Relaxed structures from a DFT study of gaseous SbH2Me; name: dihydrido(methyl)antimony

They can include metastable forms and fragments. An ion may have rearranged or come apart. Learned potentials proposed many of the starting structures.

The neutral form of SbH2Me (1 C, 5 H and 1 Sb atoms, singlet), relaxed in ωB97X-D3(BJ):
7
pbc="F F F"
Sb -0.538 1.277 0.018
H 1.056 1.784 0.336
H -0.256 1.265 -1.661
C -0.112 -0.813 0.287
H -0.95 -1.396 -0.095
H 0.799 -1.099 -0.236
H 0 -1.018 1.352

The cation of SbH2Me (1 C, 5 H and 1 Sb atoms, charge +1, doublet), relaxed in ωB97X-D3(BJ):
7
pbc="F F F"
Sb -0.348 1.137 0.117
H 0.94 1.922 0.842
H -0.463 1.727 -1.445
C -0.073 -0.951 0.125
H -0.923 -1.415 -0.372
H 0.853 -1.136 -0.425
H 0.012 -1.285 1.157
